Relaxed crystal structures

Hf3Sn (Cmcm), no spin, relaxed in r2SCAN:
{"group": "Cmcm", "cell": {"a": 6.321, "b": 10.697, "c": 5.08}, "sites": [["Sn", "4c", 0, 0.3336, 0.25], ["Hf", "4c", 0, 0.8403, 0.25], ["Hf", "8g", 0.2529, 0.0871, 0.25]]}

W3Sn (Pm-3n), relaxed in r2SCAN:
{"group": "Pm-3n", "cell": {"a": 5.11}, "sites": [["W", "6c", 0.25, 0, 0.5], ["Sn", "2a", 0, 0, 0]]}
